Relaxed structures from a DFT study of SiMe3Cl adsorbed on bare monoclinic HfO2(001)

They can include metastable forms and reference structures, such as a clean host or a free molecule. Learned potentials proposed many of the starting structures, and made any amorphous part.

A slab (C3ClH9Hf32O64Si), relaxed in r2SCAN+rVV10 with the first 24 atoms held:
110
Lattice="10.179 0 0 0 10.3684 0 0 0 31" pbc="T T F"
O 4.043 3.686 5
O 9.132 3.686 5
O 4.043 8.87 5
O 9.132 8.87 5
O 1.29 1.035 5.263
O 6.38 1.035 5.263
O 1.29 6.219 5.263
O 6.38 6.219 5.263
Hf 2.806 4.949 5.895
Hf 7.896 4.949 5.895
Hf 2.806 10.133 5.895
Hf 7.896 10.133 5.895
Hf 0.106 2.399 6.099
Hf 5.196 2.399 6.099
Hf 0.106 7.583 6.099
Hf 5.196 7.583 6.099
O 1.55 3.67 6.667
O 6.64 3.67 6.667
O 1.55 8.854 6.667
O 6.64 8.854 6.667
O 3.633 1.3 6.998
O 8.723 1.3 6.998
O 3.633 6.484 6.998
O 8.723 6.484 6.998
O 3.934 3.971 7.554
O 9.016 3.964 7.608
O 3.926 9.139 7.586
O 9.014 9.161 7.598
O 0.872 1.595 7.988
O 5.966 1.593 7.973
O 0.872 6.776 8.003
O 5.965 6.785 7.985
Hf 2.481 2.802 8.446
Hf 7.558 2.797 8.474
Hf 2.462 8.002 8.48
Hf 7.557 7.991 8.467
Hf 4.77 0.212 8.809
Hf 9.822 0.252 8.827
Hf 4.733 5.42 8.801
Hf 9.845 5.407 8.842
O 1.209 4.128 9.323
O 6.341 4.201 9.268
O 6.327 9.328 9.312
O 1.216 9.368 9.297
O 3.212 1.295 9.7
O 8.268 1.291 9.704
O 3.172 6.482 9.738
O 8.282 6.497 9.742
O 3.616 3.846 10.078
O 8.699 3.86 10.247
O 3.566 9.011 10.191
O 8.679 9.034 10.21
O 5.599 1.004 10.593
O 0.473 1.052 10.695
O 0.444 6.177 10.692
O 5.525 6.186 10.66
Hf 2.088 4.926 11.101
Hf 7.125 4.96 11.08
Hf 2.049 10.124 11.093
Hf 7.158 10.163 11.123
Hf 4.372 2.4 11.374
Hf 4.266 7.515 11.523
Hf 9.403 7.57 11.467
Hf 9.515 2.464 11.561
O 6.022 3.519 11.865
O 0.762 8.796 11.939
O 5.771 8.9 11.979
O 0.869 3.688 12.108
O 2.885 1.253 12.289
O 8.033 1.275 12.327
O 2.738 6.384 12.392
O 7.824 6.496 12.36
O 3.373 3.845 12.635
O 3.091 9.072 12.849
O 8.164 9.135 12.908
O 8.244 3.978 13.014
O 5.271 1.518 13.196
O 5.097 6.765 13.319
O 0.031 6.724 13.403
O 0.154 1.72 13.473
Hf 1.99 2.634 13.762
Hf 6.655 2.823 13.814
Hf 1.526 8.041 13.849
Hf 6.513 8.072 13.799
Hf 4.095 0.129 13.932
Hf 9.045 0.318 14.023
Hf 8.71 5.687 14.042
Hf 3.729 5.332 14.14
O 5.477 4.196 14.597
O 0.321 9.394 14.682
O 5.478 9.376 14.806
O 2.867 1.23 14.924
O 7.75 1.486 14.937
O 2.277 4.163 14.93
O 7.614 6.904 15.025
O 2.743 6.956 14.951
Cl 9.302 4.049 15.997
H 1.193 6.769 16.504
H 9.672 7.332 16.65
C 0.316 6.822 17.159
H 1.982 4.007 17.418
Si 10.036 5.141 17.747
H 0.592 7.44 18.019
C 1.288 4.095 18.258
H 7.728 5.639 18.422
H 0.974 3.094 18.558
C 8.567 5.106 18.873
H 8.25 4.085 19.09
H 1.812 4.556 19.099
H 8.812 5.596 19.819

A slab (C3ClH9Hf32O64Si), relaxed in r2SCAN+rVV10 with the first 24 atoms held:
110
Lattice="10.179 0 0 0 10.3684 0 0 0 31" pbc="T T F"
O 4.043 3.686 5
O 9.132 3.686 5
O 4.043 8.87 5
O 9.132 8.87 5
O 1.29 1.035 5.263
O 6.38 1.035 5.263
O 1.29 6.219 5.263
O 6.38 6.219 5.263
Hf 2.806 4.949 5.895
Hf 7.896 4.949 5.895
Hf 2.806 10.133 5.895
Hf 7.896 10.133 5.895
Hf 0.106 2.399 6.099
Hf 5.196 2.399 6.099
Hf 0.106 7.583 6.099
Hf 5.196 7.583 6.099
O 1.55 3.67 6.667
O 6.64 3.67 6.667
O 1.55 8.854 6.667
O 6.64 8.854 6.667
O 3.633 1.3 6.998
O 8.723 1.3 6.998
O 3.633 6.484 6.998
O 8.723 6.484 6.998
O 3.925 3.976 7.598
O 9.016 3.955 7.586
O 3.926 9.148 7.608
O 9.023 9.155 7.554
O 0.875 1.6 7.985
O 5.962 1.592 8.003
O 0.877 6.777 7.973
O 5.962 6.779 7.988
Hf 7.571 7.986 8.446
Hf 2.468 2.806 8.467
Hf 7.553 2.817 8.48
Hf 2.469 7.98 8.474
Hf 4.756 0.222 8.842
Hf 9.823 0.235 8.801
Hf 4.733 5.436 8.827
Hf 9.861 5.395 8.81
O 1.239 4.143 9.312
O 6.306 4.184 9.297
O 6.299 9.312 9.322
O 1.252 9.384 9.268
O 3.193 1.312 9.742
O 8.262 1.297 9.738
O 3.179 6.475 9.704
O 8.302 6.478 9.699
O 8.706 9.03 10.077
O 3.591 3.848 10.211
O 8.656 3.826 10.191
O 3.61 9.043 10.247
O 0.51 6.187 10.594
O 0.436 1 10.66
O 5.534 0.992 10.692
O 5.563 6.235 10.695
Hf 7.139 4.938 11.093
Hf 2.069 4.978 11.123
Hf 2.036 10.143 11.081
Hf 7.178 10.109 11.101
Hf 9.462 7.584 11.374
Hf 9.356 2.33 11.523
Hf 4.314 2.385 11.467
Hf 4.426 7.647 11.561
O 5.852 3.611 11.94
O 0.933 8.702 11.865
O 0.683 3.714 11.978
O 5.959 8.871 12.107
O 7.975 6.436 12.288
O 2.944 6.458 12.327
O 7.828 1.199 12.392
O 2.736 1.31 12.362
O 8.463 9.029 12.633
O 8.181 3.887 12.85
O 3.075 3.949 12.908
O 3.155 9.161 13.015
O 0.181 6.701 13.196
O 0.008 1.579 13.319
O 5.122 1.538 13.403
O 5.244 6.902 13.473
Hf 1.424 2.885 13.799
Hf 6.615 2.857 13.85
Hf 7.079 7.816 13.76
Hf 1.566 8.006 13.814
Hf 9.185 5.311 13.933
Hf 3.622 0.501 14.044
Hf 3.956 5.5 14.023
Hf 8.819 0.147 14.139
O 0.388 9.379 14.597
O 5.411 4.208 14.683
O 0.39 4.19 14.806
O 7.956 6.412 14.923
O 2.66 6.669 14.938
O 7.367 9.347 14.927
O 2.525 1.718 15.025
O 7.833 1.771 14.952
Cl 4.219 9.227 15.995
H 6.295 1.573 16.512
H 4.593 2.124 16.681
C 5.424 1.614 17.177
H 7.112 9.176 17.381
Si 4.982 10.292 17.749
H 5.705 2.225 18.041
C 6.423 9.245 18.227
H 2.683 0.398 18.476
H 6.118 8.237 18.512
C 3.533 10.23 18.901
H 3.227 9.204 19.108
H 6.95 9.696 19.072
H 3.795 0.338 19.849

A slab (C3ClH9Hf32O64Si), relaxed in r2SCAN+rVV10 with the first 24 atoms held:
110
Lattice="10.179 0 0 0 10.3684 0 0 0 31" pbc="T T F"
O 4.043 3.686 5
O 9.132 3.686 5
O 4.043 8.87 5
O 9.132 8.87 5
O 1.29 1.035 5.263
O 6.38 1.035 5.263
O 1.29 6.219 5.263
O 6.38 6.219 5.263
Hf 2.806 4.949 5.895
Hf 7.896 4.949 5.895
Hf 2.806 10.133 5.895
Hf 7.896 10.133 5.895
Hf 0.106 2.399 6.099
Hf 5.196 2.399 6.099
Hf 0.106 7.583 6.099
Hf 5.196 7.583 6.099
O 1.55 3.67 6.667
O 6.64 3.67 6.667
O 1.55 8.854 6.667
O 6.64 8.854 6.667
O 3.633 1.3 6.998
O 8.723 1.3 6.998
O 3.633 6.484 6.998
O 8.723 6.484 6.998
O 3.925 3.977 7.598
O 9.016 3.955 7.587
O 3.926 9.148 7.608
O 9.023 9.155 7.554
O 0.875 1.6 7.985
O 5.962 1.592 8.003
O 0.877 6.777 7.973
O 5.962 6.779 7.989
Hf 7.571 7.986 8.446
Hf 2.468 2.806 8.467
Hf 7.552 2.817 8.48
Hf 2.469 7.98 8.474
Hf 4.756 0.222 8.842
Hf 9.822 0.236 8.801
Hf 4.733 5.436 8.827
Hf 9.86 5.396 8.81
O 1.238 4.143 9.313
O 6.305 4.183 9.298
O 6.3 9.312 9.322
O 1.251 9.384 9.267
O 3.193 1.312 9.741
O 8.261 1.297 9.739
O 3.179 6.475 9.704
O 8.302 6.478 9.699
O 8.706 9.03 10.078
O 3.59 3.849 10.21
O 8.656 3.826 10.191
O 3.61 9.043 10.246
O 0.511 6.189 10.594
O 0.435 1.001 10.66
O 5.533 0.991 10.692
O 5.563 6.234 10.696
Hf 7.139 4.938 11.094
Hf 2.068 4.978 11.124
Hf 2.034 10.144 11.077
Hf 7.178 10.108 11.101
Hf 9.463 7.585 11.375
Hf 9.353 2.329 11.525
Hf 4.315 2.386 11.466
Hf 4.425 7.648 11.56
O 5.852 3.612 11.941
O 0.935 8.705 11.867
O 0.68 3.716 11.98
O 5.96 8.869 12.105
O 7.979 6.433 12.287
O 2.944 6.457 12.328
O 7.825 1.198 12.394
O 2.732 1.312 12.358
O 8.464 9.028 12.634
O 3.074 3.949 12.908
O 8.18 3.885 12.851
O 3.16 9.159 13.015
O 0.184 6.703 13.198
O 0.005 1.579 13.319
O 5.12 1.539 13.402
O 5.242 6.905 13.476
Hf 1.422 2.884 13.797
Hf 7.08 7.815 13.762
Hf 1.566 8.009 13.818
Hf 6.616 2.855 13.853
Hf 9.188 5.31 13.93
Hf 3.619 0.501 14.035
Hf 3.954 5.502 14.024
Hf 8.812 0.146 14.145
O 0.387 9.38 14.601
O 5.405 4.207 14.684
O 0.392 4.188 14.807
O 7.959 6.409 14.921
O 2.662 6.673 14.94
O 7.355 9.349 14.921
O 2.523 1.715 15.026
O 7.83 1.77 14.956
Cl 4.179 9.287 16.039
H 4.726 2.318 16.503
H 6.282 1.448 16.625
C 5.359 1.709 17.154
H 2.187 1.013 17.615
Si 4.488 0.212 17.776
H 5.637 2.342 18.003
H 6.469 9.246 18.32
C 2.771 0.51 18.388
H 2.27 9.948 18.657
C 5.542 9.495 18.84
H 5.031 8.567 19.101
H 2.796 1.155 19.271
H 5.798 10.015 19.766

A slab (C3ClH9Hf32O64Si), relaxed in r2SCAN+rVV10 with the first 24 atoms held:
110
Lattice="10.179 0 0 0 10.3684 0 0 0 31" pbc="T T F"
O 4.043 3.686 5
O 9.132 3.686 5
O 4.043 8.87 5
O 9.132 8.87 5
O 1.29 1.035 5.263
O 6.38 1.035 5.263
O 1.29 6.219 5.263
O 6.38 6.219 5.263
Hf 2.806 4.949 5.895
Hf 7.896 4.949 5.895
Hf 2.806 10.133 5.895
Hf 7.896 10.133 5.895
Hf 0.106 2.399 6.099
Hf 5.196 2.399 6.099
Hf 0.106 7.583 6.099
Hf 5.196 7.583 6.099
O 1.55 3.67 6.667
O 6.64 3.67 6.667
O 1.55 8.854 6.667
O 6.64 8.854 6.667
O 3.633 1.3 6.998
O 8.723 1.3 6.998
O 3.633 6.484 6.998
O 8.723 6.484 6.998
O 3.931 3.969 7.567
O 9.019 3.965 7.591
O 3.927 9.143 7.585
O 9.015 9.159 7.596
O 0.871 1.596 7.993
O 5.964 1.593 7.973
O 0.873 6.776 8.001
O 5.966 6.782 7.986
Hf 2.482 2.799 8.456
Hf 7.562 2.797 8.466
Hf 2.465 7.999 8.472
Hf 7.558 7.991 8.469
Hf 4.762 0.219 8.811
Hf 9.825 0.246 8.828
Hf 4.743 5.416 8.81
Hf 9.842 5.403 8.832
O 1.213 4.13 9.321
O 6.335 4.184 9.274
O 6.325 9.334 9.307
O 1.218 9.364 9.3
O 3.205 1.294 9.708
O 8.263 1.283 9.7
O 3.178 6.487 9.731
O 8.284 6.489 9.739
O 3.611 3.849 10.118
O 8.705 3.845 10.194
O 3.566 9.018 10.183
O 8.679 9.021 10.203
O 5.59 1.012 10.604
O 0.462 1.034 10.706
O 0.438 6.161 10.694
O 5.533 6.186 10.661
Hf 2.072 4.926 11.104
Hf 7.146 4.946 11.088
Hf 2.037 10.111 11.097
Hf 7.166 10.171 11.109
Hf 4.394 2.41 11.409
Hf 9.49 2.475 11.541
Hf 4.278 7.531 11.488
Hf 9.386 7.55 11.477
O 6.002 3.536 11.888
O 0.77 8.763 11.939
O 5.768 8.92 11.969
O 0.873 3.663 12.106
O 2.867 1.265 12.302
O 8.032 1.282 12.319
O 2.775 6.384 12.366
O 7.801 6.5 12.358
O 3.325 3.848 12.714
O 3.098 9.072 12.849
O 8.248 3.994 12.858
O 8.18 9.12 12.867
O 5.279 1.55 13.237
O 5.12 6.761 13.301
O 0.037 6.672 13.414
O 0.156 1.699 13.471
Hf 1.96 2.566 13.739
Hf 6.753 2.817 13.847
Hf 1.541 7.985 13.841
Hf 6.529 8.095 13.787
Hf 4.111 0.131 13.934
Hf 9.071 0.25 14.006
Hf 3.845 5.369 14.077
Hf 8.676 5.665 14.081
O 5.493 4.196 14.549
O 0.362 9.346 14.67
O 5.442 9.349 14.807
O 2.859 1.236 14.923
O 7.694 1.284 14.894
O 2.77 6.874 14.929
O 7.634 6.984 14.995
O 2.239 4.129 15.062
Cl 8.6 3.975 15.833
H 0.412 6.136 16.272
Si 2.097 4.346 16.741
H 0.514 2.456 17.048
H 4.22 5.659 16.998
H 4.528 3.917 17.127
C 0.967 5.781 17.144
H 2.187 1.938 17.302
C 3.817 4.71 17.366
C 1.479 2.752 17.468
H 1.552 6.632 17.497
H 0.231 5.514 17.904
H 1.334 2.872 18.545
H 3.776 4.808 18.455

A slab (C3ClH9Hf32O64Si), relaxed in r2SCAN+rVV10 with the first 24 atoms held:
110
Lattice="10.179 0 0 0 10.3684 0 0 0 31" pbc="T T F"
O 4.043 3.686 5
O 9.132 3.686 5
O 4.043 8.87 5
O 9.132 8.87 5
O 1.29 1.035 5.263
O 6.38 1.035 5.263
O 1.29 6.219 5.263
O 6.38 6.219 5.263
Hf 2.806 4.949 5.895
Hf 7.896 4.949 5.895
Hf 2.806 10.133 5.895
Hf 7.896 10.133 5.895
Hf 0.106 2.399 6.099
Hf 5.196 2.399 6.099
Hf 0.106 7.583 6.099
Hf 5.196 7.583 6.099
O 1.55 3.67 6.667
O 6.64 3.67 6.667
O 1.55 8.854 6.667
O 6.64 8.854 6.667
O 3.633 1.3 6.998
O 8.723 1.3 6.998
O 3.633 6.484 6.998
O 8.723 6.484 6.998
O 3.931 3.969 7.567
O 9.019 3.965 7.591
O 3.927 9.143 7.585
O 9.015 9.16 7.596
O 0.871 1.596 7.993
O 5.964 1.593 7.973
O 0.873 6.777 8.001
O 5.966 6.782 7.986
Hf 2.481 2.799 8.456
Hf 7.561 2.798 8.466
Hf 2.465 7.999 8.472
Hf 7.558 7.992 8.469
Hf 4.762 0.22 8.811
Hf 9.825 0.246 8.828
Hf 4.743 5.416 8.81
Hf 9.842 5.403 8.832
O 1.213 4.13 9.321
O 6.334 4.184 9.275
O 6.325 9.334 9.307
O 1.217 9.364 9.3
O 3.205 1.294 9.708
O 8.263 1.284 9.7
O 3.178 6.487 9.731
O 8.284 6.489 9.739
O 3.611 3.849 10.118
O 8.704 3.845 10.194
O 3.566 9.018 10.182
O 8.679 9.021 10.203
O 5.59 1.012 10.604
O 0.462 1.034 10.706
O 0.438 6.162 10.693
O 5.532 6.186 10.66
Hf 2.071 4.926 11.104
Hf 7.146 4.946 11.088
Hf 2.037 10.112 11.097
Hf 7.165 10.171 11.109
Hf 4.394 2.41 11.409
Hf 9.49 2.475 11.541
Hf 4.278 7.531 11.488
Hf 9.386 7.55 11.477
O 6.002 3.537 11.889
O 0.769 8.763 11.939
O 5.768 8.921 11.969
O 0.872 3.664 12.106
O 2.867 1.265 12.302
O 8.031 1.282 12.319
O 2.774 6.385 12.366
O 7.801 6.5 12.359
O 3.325 3.848 12.713
O 3.097 9.073 12.849
O 8.247 3.995 12.858
O 8.18 9.121 12.867
O 5.279 1.551 13.237
O 5.119 6.761 13.301
O 0.037 6.672 13.415
O 0.155 1.7 13.471
Hf 1.959 2.566 13.738
Hf 6.752 2.819 13.848
Hf 1.541 7.985 13.842
Hf 6.528 8.096 13.787
Hf 4.11 0.132 13.934
Hf 9.07 0.25 14.006
Hf 3.844 5.37 14.076
Hf 8.675 5.666 14.081
O 5.491 4.196 14.55
O 0.362 9.347 14.67
O 5.441 9.35 14.807
O 2.859 1.237 14.923
O 7.693 1.285 14.894
O 2.77 6.875 14.93
O 7.634 6.986 14.995
O 2.236 4.13 15.06
Cl 8.59 3.977 15.834
H 0.401 6.132 16.272
Si 2.088 4.342 16.739
H 0.495 2.457 17.03
H 4.218 5.641 17.006
H 4.513 3.897 17.135
C 0.965 5.784 17.141
H 2.164 1.934 17.297
C 3.807 4.694 17.372
C 1.458 2.749 17.458
H 1.555 6.636 17.48
H 0.236 5.524 17.91
H 1.304 2.868 18.534
H 3.764 4.791 18.462
